Relaxed structures from a DFT study of the coincidence interface of Al-terminated θ-CuAl2(001) with O-terminated α-quartz SiO2(0001)

They can include metastable forms and reference structures, such as a clean host or a free molecule. Learned potentials proposed many of the starting structures, and made any amorphous part.

A slab (Al48Cu24O60Si25), relaxed in r2SCAN with the first 15 atoms held:
157
Lattice="6.0007 6.0007 0 -12.0015 6.0007 0 0 0 32.2374" pbc="T T F"
Si -0.256 2.577 25.071
Si -8.657 4.977 25.071
Si -3.857 6.177 25.071
Si 0.944 7.378 25.071
Si -7.457 9.778 25.071
O 0.98 1.676 25.71
O -7.421 4.076 25.71
O -2.62 5.276 25.71
O 2.18 6.476 25.71
O -6.221 8.876 25.71
O -1.341 2.955 26.237
O 3.46 4.155 26.237
O -9.742 5.355 26.237
O -4.941 6.555 26.237
O -0.141 7.755 26.237
Cu -1.928 3.744 7.049
Cu -10.894 6.783 6.969
Cu -1.772 9.678 7.023
Cu -4.865 6.852 7.051
Cu -7.939 9.804 7.075
Cu 1.079 6.772 7.155
Al -3.769 10.776 8.02
Al 0.095 2.778 8.087
Al -3.862 4.832 8.14
Al -6.84 5.728 8.087
Al 5.04 5.83 8.143
Al -8.806 7.728 8.136
Al -2.936 1.758 8.245
Al -2.793 7.711 8.19
Al -5.866 8.884 8.156
Al 2.059 4.785 8.271
Al -0.887 5.736 8.26
Al 0.211 8.797 8.281
Cu -10.869 6.755 9.291
Cu -1.886 3.75 9.449
Cu -4.877 6.812 9.411
Cu -1.856 9.749 9.424
Cu -7.91 9.801 9.462
Cu 1.086 6.778 9.586
Al -0.944 1.688 10.489
Al 2.058 2.838 10.513
Al -5.807 4.737 10.546
Al -8.779 5.817 10.47
Al -5.859 10.692 10.528
Al -2.82 5.786 10.581
Al -6.915 7.769 10.568
Al -3.893 8.827 10.572
Al -3.947 2.822 10.679
Al 0.138 4.76 10.708
Al 3.112 5.821 10.704
Al -0.953 7.728 10.682
Cu -10.868 6.732 11.614
Cu -1.873 3.736 11.849
Cu -4.812 6.776 11.776
Cu -1.845 9.798 11.849
Cu -7.914 9.802 11.901
Cu 1.032 6.785 12.027
Al 0.282 2.807 12.756
Al -6.87 5.88 12.846
Al -3.953 10.634 12.78
Al -8.811 7.751 12.881
Al -2.879 1.646 12.999
Al 5.116 5.78 12.97
Al -2.857 7.837 13.044
Al -5.925 8.765 13.008
Al -3.809 4.733 13.078
Al 0.139 8.878 13.079
Al 2.084 4.813 13.171
Al -0.928 5.726 13.272
Cu -10.751 6.641 13.922
Cu -4.917 6.773 14.135
Cu -1.765 3.435 14.232
Cu -7.824 4.072 14.282
Cu 1.05 6.884 14.535
Cu -7.882 9.822 14.456
Al -0.28 1.794 15.264
Al 2.29 2.394 15.363
Al 0.309 4.371 15.448
Al -5.932 11.002 15.448
Al -9.299 5.569 15.494
Al -6.322 5.574 15.691
Al -3.066 7.239 15.665
Al -3.277 2.172 15.789
Al 2.771 5.369 15.83
Al -0.425 8.657 15.783
Al -5.655 8.372 15.859
Al -2.356 4.868 16.067
O -0.262 0.481 16.584
O -9.184 7.077 16.659
O -5.846 4.146 16.82
O -6.656 7.106 16.797
O -0.795 4.764 16.943
O 3.306 6.778 16.925
O -4.176 8.183 16.882
O -1.773 8.176 16.866
O -3.355 3.594 16.958
O 1.611 4.766 17.039
Si 4.686 6.577 17.844
Si -7.983 7.359 17.765
Si -4.614 4.034 17.936
Si -2.981 8.588 17.927
Si 0.369 5.065 18.058
O -8.103 8.86 18.316
O -3.1 10.121 18.37
O -4.39 5.5 18.504
O -1.076 1.934 18.616
O 0.238 6.576 18.552
O 4.804 5.221 18.677
O -4.763 2.881 19.008
O -7.939 6.307 18.951
O 0.358 4.015 19.241
O -2.964 7.592 19.164
Si -7.624 9.876 19.534
Si -8.608 5.016 19.68
Si -3.792 6.341 19.797
Si 0.832 7.493 19.771
Si -0.314 2.68 19.865
O -6.398 9.142 20.271
O 0.862 1.724 20.359
O -7.462 4.17 20.397
O 2.096 6.699 20.358
O 3.185 4.312 20.501
O -2.732 5.376 20.486
O -9.855 5.461 20.57
O -5.055 6.883 20.601
O -0.314 7.837 20.815
O -1.468 3.075 20.882
Si 2.47 5.481 21.419
Si -10.672 6.59 21.45
Si -5.941 8.007 21.4
Si -2.335 4.246 21.609
Si -1.136 9.038 21.551
O 1.117 4.871 22.021
O -7.246 7.288 21.982
O -3.709 3.593 22.096
O -2.524 8.434 22.053
O -6.002 11.945 22.05
O 3.468 6.081 22.499
O -9.749 7.288 22.535
O -5.048 8.681 22.529
O -6.247 3.727 22.67
O -1.431 4.959 22.702
Si -4.765 3.865 23.33
Si 0.081 5.075 23.297
Si 4.909 6.242 23.256
Si -8.294 7.459 23.254
Si -3.596 8.706 23.276
O -0.93 1.742 23.794
O -4.569 5.371 23.817
O 0.263 6.579 23.806
O -8.153 8.952 23.811
O -3.38 10.191 23.815
O -8.057 6.314 24.331
O -3.373 7.559 24.348
O -4.488 2.754 24.424
O 0.341 3.923 24.359
O 5.107 5.133 24.372

A slab (Al52Cu26O60Si25), relaxed in r2SCAN with the first 15 atoms held:
163
Lattice="6.0007 6.0007 0 -12.0015 6.0007 0 0 0 32.2374" pbc="T T F"
Si 1.456 2.224 25.071
Si -6.945 4.624 25.071
Si -2.144 5.824 25.071
Si 2.656 7.024 25.071
Si -5.745 9.425 25.071
O 0.22 3.125 25.71
O -8.181 5.525 25.71
O -3.381 6.725 25.71
O 1.42 7.926 25.71
O -6.981 10.326 25.71
O -5.86 4.246 26.237
O -1.059 5.446 26.237
O 3.741 6.646 26.237
O -9.46 7.846 26.237
O -4.66 9.047 26.237
Cu -5.013 10.378 5.935
Cu -8.008 7.372 5.985
Cu -2.082 1.417 6.145
Cu -4.999 4.32 6.137
Cu 0.961 4.376 6.1
Cu -1.983 7.367 6.073
Al -9.009 5.379 7.045
Al -7.03 9.37 7.034
Al -0.056 0.39 7.089
Al 1.999 2.366 7.13
Al -6.001 6.37 7.127
Al -4.014 8.355 7.094
Al -1.066 3.411 7.241
Al -3.043 5.394 7.202
Al 3.006 5.367 7.243
Al -0.004 6.375 7.215
Al -1.018 9.385 7.228
Al -4.063 2.346 7.358
Cu -5.038 10.384 8.299
Cu -8.004 7.38 8.386
Cu -5.022 4.383 8.545
Cu 0.989 4.379 8.469
Cu -2.004 7.369 8.465
Cu -2.016 1.394 8.554
Al -10.079 6.451 9.414
Al 4.908 5.312 9.535
Al -5.975 8.332 9.475
Al -2.968 9.442 9.464
Al 0.054 2.328 9.596
Al 3.02 3.402 9.595
Al -7.063 5.348 9.562
Al -1.072 5.314 9.617
Al -4.074 6.433 9.601
Al -2.986 3.424 9.696
Al 1.949 6.413 9.682
Al 0.033 8.333 9.679
Cu -5.036 10.383 10.684
Cu -8.009 7.388 10.802
Cu -2.003 7.365 10.843
Cu 0.97 4.354 10.873
Cu -1.99 1.332 11.04
Cu -5.091 4.389 10.976
Al -8.962 5.301 11.636
Al 0.229 0.471 11.746
Al -4.084 8.35 11.722
Al -7.07 9.431 11.82
Al -1.076 3.452 11.878
Al -4.066 2.401 12.011
Al -3.04 5.316 11.971
Al 2.962 5.25 12.021
Al 0.05 6.394 12.027
Al -6.011 6.451 11.965
Al 2.08 2.427 12.085
Al -1.099 9.345 12.139
Cu -5.17 10.479 13.134
Cu -7.998 7.236 13.294
Cu -2.115 7.272 13.263
Cu 0.921 4.292 13.385
Cu -5.183 4.491 13.477
Al -1.64 1.229 13.596
Cu 2.027 6.673 13.862
Al -1.298 4.994 14.04
Cu 0.238 8.119 13.977
Al -8.946 4.964 14.161
Al -4.377 8.493 14.321
Al -7.105 9.248 14.517
Cu 2.208 2.377 14.659
Al -3.364 3.13 14.666
Al -3.617 5.893 14.68
Al -11.308 6.36 14.781
Al -6.173 6.517 14.754
Al 2.612 4.713 15.11
Al -1.717 8.927 15.056
Al -0.131 2.929 15.348
Al -8.611 6.846 16.096
Al 1.534 7.165 16.326
O -3.359 2.67 16.445
O -6.821 6.736 16.491
O -5.672 11.75 16.503
O 1.976 5.376 16.712
O -1.938 8.268 16.721
Al -6.566 10.18 16.849
O -0.85 3.121 16.945
Al -3.023 6.759 16.937
O -9.22 5.964 17.472
O 0.491 7.655 17.608
Si -2.266 2.966 17.696
O -4.482 7.143 17.712
O 4.099 4.535 17.838
Si -10.737 5.762 17.893
Si -6.012 6.821 17.965
Si 2.539 4.602 18.126
Si -0.975 7.982 18.051
O -5.234 10.208 18.312
O 1.968 3.118 18.415
O -1.787 6.55 18.361
O -2.456 1.638 18.573
O -2.676 4.252 18.633
O -6.24 5.396 18.633
O -6.587 8.097 18.801
O 0.773 0.83 18.958
O -1.294 9.076 19.144
O 2.08 5.596 19.284
Si -2.18 5.471 19.621
Si 1.488 2.135 19.652
Si -5.76 9.243 19.651
Si -6.853 4.493 19.838
Si 2.795 6.942 19.857
O -8.124 5.252 20.441
O -3.301 6.281 20.414
O 1.639 7.894 20.411
O -4.488 8.643 20.406
O 0.353 2.879 20.478
O -0.892 5.133 20.482
O -9.263 7.627 20.518
O -6.757 10.152 20.478
O -5.67 4.166 20.848
O 3.958 6.504 20.848
Si -8.486 6.514 21.438
Si -3.675 7.575 21.382
Si -0.055 4.102 21.471
Si -4.844 2.959 21.56
Si 4.773 5.3 21.568
O -2.336 8.27 21.937
O 1.265 4.811 22.032
O -7.117 7.163 21.966
O -3.509 3.618 22.128
O -11.895 5.967 22.118
O -4.617 7.06 22.547
O -0.986 3.529 22.621
O 3.817 4.583 22.619
O -9.379 5.94 22.62
O 0.202 8.201 22.584
Si -6.085 6.944 23.245
Si -1.295 8.119 23.232
Si -2.435 3.338 23.334
Si 2.324 4.53 23.273
Si -10.826 5.735 23.334
O -2.61 1.829 23.827
O 2.107 3.03 23.788
O -6.254 5.465 23.822
O -1.483 6.631 23.794
O -4.981 10.231 23.843
O -6.322 8.096 24.314
O -1.518 9.293 24.285
O -2.7 4.435 24.446
O 2.1 5.666 24.359
O -11.105 6.84 24.436

A slab (Al54Cu27O60Si25), relaxed in r2SCAN with the first 15 atoms held:
166
Lattice="6.0007 6.0007 0 -12.0015 6.0007 0 0 0 32.2374" pbc="T T F"
Si -0.256 2.577 25.071
Si -8.657 4.977 25.071
Si -3.857 6.177 25.071
Si 0.944 7.378 25.071
Si -7.457 9.778 25.071
O 0.98 1.676 25.71
O -7.421 4.076 25.71
O -2.62 5.276 25.71
O 2.18 6.476 25.71
O -6.221 8.876 25.71
O -1.341 2.955 26.237
O 3.46 4.155 26.237
O -9.742 5.355 26.237
O -4.941 6.555 26.237
O -0.141 7.755 26.237
Cu -2.767 6.518 5.643
Cu 0.277 3.448 5.714
Cu -5.757 3.537 5.738
Cu -8.681 6.522 5.832
Cu 3.25 6.515 5.804
Cu -5.772 9.635 5.811
Al -0.772 5.477 6.733
Al -3.743 4.499 6.786
Al -4.733 7.607 6.755
Al -1.76 8.535 6.759
Al 1.307 1.481 6.872
Al -1.78 2.519 6.864
Al 2.251 4.527 6.881
Al -6.695 5.55 6.933
Al 1.204 7.485 6.851
Al -7.763 8.554 6.948
Al 5.251 5.602 6.987
Al -3.724 10.547 6.96
Cu -2.765 6.529 8.014
Cu -5.751 3.506 8.139
Cu 0.251 3.491 8.076
Cu 3.218 6.533 8.209
Cu -5.767 9.544 8.203
Cu -8.739 6.538 8.253
Al -1.835 4.443 9.159
Al -4.81 5.546 9.205
Al 1.157 5.577 9.233
Al -0.718 7.49 9.189
Al -3.68 8.608 9.18
Al -0.724 1.447 9.307
Al -3.739 2.557 9.325
Al 2.29 2.577 9.317
Al -7.793 4.491 9.331
Al 4.208 4.497 9.367
Al -10.796 5.589 9.391
Al -6.715 7.501 9.362
Cu -2.739 6.52 10.367
Cu 0.209 3.493 10.453
Cu -5.762 3.498 10.567
Cu 3.203 6.545 10.625
Cu -5.734 9.527 10.644
Cu -8.743 6.602 10.688
Al -0.653 5.648 11.425
Al -4.789 7.413 11.394
Al 2.236 4.51 11.55
Al -3.758 4.49 11.597
Al -1.804 8.585 11.622
Al 1.174 1.446 11.723
Al -1.824 2.519 11.677
Al -6.778 5.51 11.661
Al 5.254 5.506 11.732
Al -3.708 10.513 11.712
Al -7.763 8.638 11.801
Al 1.258 7.599 11.886
Cu -2.759 6.521 12.686
Cu 0.181 3.463 12.858
Cu -5.826 3.566 13.066
Cu 3.161 6.483 13.184
Cu -8.799 6.699 13.234
Cu -5.585 9.089 13.173
Al -2.027 4.329 13.734
Al 0.787 5.619 13.699
Al -5.304 6.395 13.748
Al -0.564 1.151 13.88
Al 2.495 3.284 13.918
Al -8.04 4.352 13.883
Cu -7.415 10.567 14.016
Al -4.716 11.131 14.169
Al -1.193 7.623 14.253
Cu 1.365 7.691 14.701
Al -7.198 8.113 14.819
Cu -3.229 6.217 14.975
Al -3.811 8.592 14.965
Al -4.649 4.146 15.123
Al 0.07 3.335 15.357
Al -10.193 7.294 15.455
Al 2.931 5.605 15.681
Al -2.484 2.291 15.892
Al -2.02 4.983 16.398
O -7.088 7.741 16.523
O -0.302 4.655 16.701
O -4.012 9.099 16.712
O 3.936 6.734 16.772
Al -0.053 8.017 16.761
O -5.286 3.719 16.851
O -9.434 6.774 17.035
Al -4.18 11.016 16.967
O 2.173 4.902 17.093
O -2.756 3.612 17.339
O -5.765 11.547 17.288
O -1.508 8.506 17.54
Si -8.082 7.482 17.757
Si 0.807 5.073 17.857
Si 5.04 6.333 17.979
Si -2.984 8.806 17.986
Si -4.21 3.939 18.073
O 0.456 6.707 18.214
O -0.622 1.807 18.549
O -8.401 8.858 18.529
O -3.207 10.41 18.462
O -4.329 5.438 18.564
O -7.65 6.389 18.879
O 0.518 4.146 19.112
O 4.467 5.313 19.07
O -3.465 7.807 19.107
O -4.441 2.813 19.168
Si -8.483 5.288 19.735
Si 0.895 7.456 19.738
Si -7.775 9.826 19.697
Si -0.197 2.818 19.768
Si -3.922 6.421 19.819
O 1.974 6.466 20.332
O -6.452 9.098 20.282
O -7.502 4.221 20.387
O -1.515 3.32 20.529
O -2.72 5.65 20.538
O 0.892 2.047 20.626
O -9.734 5.829 20.556
O -0.39 7.84 20.589
O -5.205 6.762 20.687
O 3.128 4.1 20.824
Si -6.013 7.982 21.423
Si -2.33 4.365 21.493
Si 2.433 5.388 21.523
Si -10.682 6.769 21.535
Si -1.14 9.03 21.471
O -3.674 3.646 21.989
O 5.991 6 21.999
O -7.339 7.296 22.011
O -2.514 8.433 22.016
O 1.068 4.848 22.128
O 3.437 6.152 22.495
O -5.053 8.656 22.507
O -6.179 3.65 22.565
O -1.448 4.906 22.691
O -9.83 7.286 22.76
Si 4.902 6.259 23.229
Si -3.593 8.699 23.247
Si -4.713 3.844 23.265
Si -8.324 7.462 23.328
Si 0.02 5.081 23.36
O -0.91 1.756 23.777
O -4.56 5.332 23.821
O 0.182 6.593 23.84
O -8.167 8.963 23.836
O -3.358 10.182 23.797
O -4.45 2.704 24.337
O 5.094 5.128 24.328
O -3.376 7.544 24.314
O 0.309 3.963 24.442
O -8.014 6.313 24.379

A slab (Al56Cu28O60Si25), relaxed in r2SCAN with the first 15 atoms held:
169
Lattice="6.0007 6.0007 0 -12.0015 6.0007 0 0 0 32.2374" pbc="T T F"
Si 1.456 2.224 25.071
Si -6.945 4.624 25.071
Si -2.144 5.824 25.071
Si 2.656 7.024 25.071
Si -5.745 9.425 25.071
O 0.22 3.125 25.71
O -8.181 5.525 25.71
O -3.381 6.725 25.71
O 1.42 7.926 25.71
O -6.981 10.326 25.71
O -5.86 4.246 26.237
O -1.059 5.446 26.237
O 3.741 6.646 26.237
O -9.46 7.846 26.237
O -4.66 9.047 26.237
Cu -0.454 1.638 4.839
Cu -3.41 4.656 4.833
Cu 2.621 4.688 4.822
Cu -0.4 7.664 4.804
Cu -6.429 7.627 4.876
Cu -3.431 10.703 4.855
Al 1.543 2.69 5.881
Al -1.398 3.688 5.941
Al 0.578 5.657 5.912
Al -2.417 6.666 5.898
Al -4.399 8.67 5.947
Al -1.463 9.639 5.914
Al -4.442 2.693 5.951
Al -5.424 5.618 5.981
Al -8.462 6.692 6.024
Al 3.521 6.714 5.989
Al -7.394 9.651 5.98
Al -5.428 11.634 5.968
Cu -0.421 1.644 7.219
Cu -3.415 4.682 7.237
Cu 2.576 4.653 7.201
Cu -0.435 7.679 7.199
Cu -6.389 7.635 7.257
Cu -3.402 10.658 7.276
Al 0.51 3.717 8.323
Al 1.611 6.717 8.33
Al -8.467 8.592 8.331
Al -2.453 2.644 8.368
Al -5.457 3.728 8.405
Al -1.38 5.642 8.356
Al 4.625 5.601 8.372
Al -10.368 6.698 8.385
Al -4.361 6.705 8.425
Al -2.467 8.631 8.417
Al -5.433 9.683 8.411
Al -7.373 5.616 8.463
Cu -0.427 1.659 9.604
Cu -3.398 4.679 9.647
Cu 2.535 4.664 9.589
Cu -0.406 7.687 9.584
Cu -6.391 7.662 9.671
Cu -3.438 10.654 9.694
Al -7.431 9.693 10.629
Al -4.353 2.647 10.746
Al 1.61 2.583 10.724
Al 0.472 5.64 10.74
Al 3.493 6.709 10.732
Al -1.364 3.744 10.772
Al -7.364 3.756 10.803
Al -8.461 6.681 10.819
Al -2.412 6.736 10.776
Al -5.465 11.642 10.772
Al -5.379 5.696 10.878
Al -4.364 8.631 10.925
Cu -0.482 1.645 11.979
Cu 2.479 4.639 12.003
Cu -0.453 7.754 12.015
Cu -3.325 4.829 12.124
Cu -6.369 7.722 12.167
Cu -3.487 10.648 12.174
Al -8.606 8.562 12.947
Al -6.129 10.101 12.887
Al 1.507 6.71 12.997
Al -2.472 2.771 13.076
Al -5.228 3.603 13.143
Al 0.559 3.567 13.178
Al -1.23 5.774 13.32
Al -7.666 5.938 13.329
Al 4.125 5.958 13.319
Al -10.529 6.727 13.299
Al -4.785 6.285 13.636
Al -1.922 9.121 13.551
Cu -4.378 8.768 13.739
Cu -0.594 1.762 14.458
Cu -6.387 4.661 14.925
Cu 2.786 7.383 14.887
Al -4.86 10.882 15.154
Al 0.696 6.287 15.648
Al -4.899 2.866 15.81
Al -0.316 3.589 15.918
Al -4.016 8.012 15.882
Al -8.099 5.947 15.998
Al 4.303 5.997 16.128
O -6.033 11.445 16.539
O 0.914 4.774 16.622
O -9.673 5.382 16.62
O 0.021 7.659 16.717
O -2.561 8.107 16.753
Al -5.251 5.234 16.866
O -1.516 3.744 17.108
O 3.501 4.836 17.088
O -5.041 7.073 17.066
O -7.699 7.192 17.147
O -4.148 3.86 17.159
Si -10.9 5.537 17.746
Si -1.316 7.904 17.718
Si 2.112 4.605 17.819
Si -2.764 3.461 18.037
Si -6.399 7.147 18.05
O 2.002 3.113 18.37
O -2.823 1.912 18.479
O -6.115 5.543 18.511
O -1.401 6.557 18.57
O -11.079 6.843 18.635
O -4.888 10.185 18.588
O -1.144 9.221 18.657
O 1.849 5.715 18.946
O -6.339 8.139 19.245
O -2.878 4.482 19.252
Si 1.482 2.112 19.545
Si -6.821 4.47 19.643
Si 2.565 6.974 19.693
Si -2.082 5.774 19.831
Si -5.631 9.467 19.862
O -8.06 5.309 20.211
O 0.313 2.878 20.335
O -3.213 6.736 20.429
O -9.306 7.58 20.446
O 1.415 7.812 20.413
O -6.829 10.375 20.363
O 3.775 6.528 20.638
O -5.717 4.117 20.717
O -0.892 5.249 20.749
O -4.49 9.024 20.864
Si -8.509 6.46 21.345
Si -4.887 2.96 21.535
Si -0.063 4.04 21.462
Si 4.66 5.451 21.489
Si -3.672 7.806 21.58
O 1.292 4.688 22.008
O -7.185 7.102 21.984
O -0.013 0.112 22.082
O -3.512 3.581 22.054
O -2.322 8.447 22.139
O -9.478 5.806 22.421
O -0.97 3.371 22.585
O 3.796 4.69 22.582
O -4.633 7.051 22.597
O 0.217 8.321 22.676
Si -10.898 5.745 23.24
Si -2.441 3.316 23.281
Si 2.33 4.529 23.278
Si -6.123 6.929 23.253
Si -1.252 8.146 23.347
O -2.643 1.823 23.811
O 2.181 3.039 23.83
O -6.285 5.429 23.791
O -1.434 6.632 23.817
O -5.079 10.253 23.788
O 2.071 5.677 24.348
O -6.341 8.084 24.325
O -2.674 4.455 24.362
O -11.045 6.851 24.365
O -1.52 9.238 24.462

A slab (Al48Cu24O60Si25), relaxed in r2SCAN with the first 15 atoms held:
157
Lattice="6.0007 6.0007 0 -12.0015 6.0007 0 0 0 32.2374" pbc="T T F"
Si -0.256 2.577 25.071
Si -8.657 4.977 25.071
Si -3.857 6.177 25.071
Si 0.944 7.378 25.071
Si -7.457 9.778 25.071
O 0.98 1.676 25.71
O -7.421 4.076 25.71
O -2.62 5.276 25.71
O 2.18 6.476 25.71
O -6.221 8.876 25.71
O -1.341 2.955 26.237
O 3.46 4.155 26.237
O -9.742 5.355 26.237
O -4.941 6.555 26.237
O -0.141 7.755 26.237
Cu -10.102 6.394 7.025
Cu -1.086 9.308 6.986
Cu -1.056 3.4 7.143
Cu 2.04 6.347 7.09
Cu -4.065 6.356 7.132
Cu -7.044 9.286 7.134
Al -8.115 5.318 8.035
Al -5.061 4.35 8.133
Al 0.017 7.347 8.085
Al -0.084 1.378 8.193
Al -3.052 2.389 8.236
Al 0.974 4.353 8.229
Al 3.991 5.312 8.235
Al -9.067 8.37 8.226
Al -3.131 8.373 8.201
Al -5.081 10.371 8.159
Al -2.042 5.388 8.286
Al -6.113 7.258 8.29
Cu -1.056 9.324 9.342
Cu -10.058 6.352 9.41
Cu -1.035 3.357 9.549
Cu -4.056 6.319 9.549
Cu 1.968 6.346 9.483
Cu -7.049 9.329 9.547
Al 1.007 8.403 10.523
Al -3.121 10.266 10.471
Al -1.989 1.308 10.644
Al 1.015 2.379 10.615
Al -6.094 5.379 10.567
Al -7.994 7.3 10.619
Al -2.032 7.273 10.586
Al -6.112 11.386 10.601
Al -3.056 4.297 10.723
Al 2.92 4.325 10.666
Al -0.086 5.39 10.66
Al -5.043 8.32 10.698
Cu -1.069 9.343 11.684
Cu -10.026 6.301 11.781
Cu 1.95 6.387 11.878
Cu -0.973 3.317 11.961
Cu -4.084 6.281 12.013
Cu -7.062 9.373 11.989
Al -0.214 7.231 12.835
Al -4.91 10.174 12.813
Al -4.969 4.174 12.907
Al -7.893 5.457 12.869
Al -9.163 8.387 12.911
Al -0.076 1.193 13.016
Al -2.944 2.374 13.033
Al 1.019 4.348 13.034
Al -3.074 8.256 12.98
Al 3.879 5.412 13.137
Al -2.044 5.242 13.214
Al -6.074 7.389 13.219
Cu -1.075 9.318 14.008
Cu -10.088 6.121 14.136
Cu 1.858 6.639 14.294
Cu -0.872 3.173 14.467
Cu -7.401 9.382 14.489
Cu -4.127 6.244 14.6
Al -3.058 10.15 15.069
Al -5.943 11.053 15.23
Al -8.537 7.389 15.304
Al -5.888 4.82 15.39
Al 0.174 5.244 15.407
Al -2.219 7.563 15.46
Al 0.295 8.054 15.531
Al 0.762 1.681 15.756
Al -2.629 1.956 15.773
Al 2.983 5.066 15.819
Al -2.383 4.818 15.907
Al -5.898 7.794 15.948
O -2.914 8.982 16.5
O 0.086 0.19 16.68
O -7.416 7.061 16.723
O -5.591 3.544 16.753
O 1.471 4.763 16.784
O -9.731 7.793 16.807
O -3.084 3.423 16.866
O 3.604 6.479 16.923
O -0.931 5.03 16.994
O -5.284 8.522 17.383
Si -4.381 3.766 17.86
Si 4.962 6.398 17.878
Si -8.498 7.573 17.907
Si -3.802 8.788 17.906
Si 0.368 5.066 17.994
O -4.394 5.292 18.338
O -0.846 1.854 18.489
O 0.458 6.561 18.536
O -8.216 9.017 18.505
O -3.677 10.178 18.668
O -3.206 7.543 18.751
O 5.016 5.206 18.91
O -8.51 6.429 18.993
O -4.348 2.751 19.061
O 0.465 3.968 19.124
Si -3.861 6.282 19.573
Si -7.541 9.892 19.717
Si -0.256 2.674 19.797
Si -8.894 5.052 19.789
Si 0.962 7.478 19.8
O -7.591 4.26 20.294
O -2.718 5.452 20.329
O 0.877 1.758 20.436
O -6.339 9.07 20.358
O 2.118 6.667 20.531
O -5.097 6.774 20.47
O -0.3 7.972 20.63
O -1.491 3.142 20.683
O 3.306 4.341 20.715
O -9.943 5.43 20.916
Si -5.914 7.868 21.403
Si -1.141 9.134 21.424
Si -2.339 4.311 21.463
Si 2.467 5.449 21.571
Si -10.754 6.655 21.604
O -3.694 3.661 22.005
O 1.087 4.793 22.041
O -7.266 7.219 21.984
O -2.468 8.462 22.008
O 5.86 6.048 22.103
O -6.218 3.816 22.524
O -4.981 8.487 22.53
O -1.437 4.978 22.588
O 3.339 6.066 22.742
O -9.813 7.379 22.66
Si -4.757 3.886 23.253
Si 0.035 5.07 23.286
Si -8.298 7.464 23.265
Si -3.529 8.662 23.259
Si 4.826 6.268 23.362
O -1.002 1.781 23.835
O -4.564 5.369 23.813
O 0.241 6.56 23.813
O -8.096 8.967 23.782
O -3.375 10.152 23.823
O -4.531 2.733 24.321
O -8.066 6.317 24.339
O -3.286 7.524 24.342
O 0.289 3.938 24.366
O 5.14 5.155 24.445
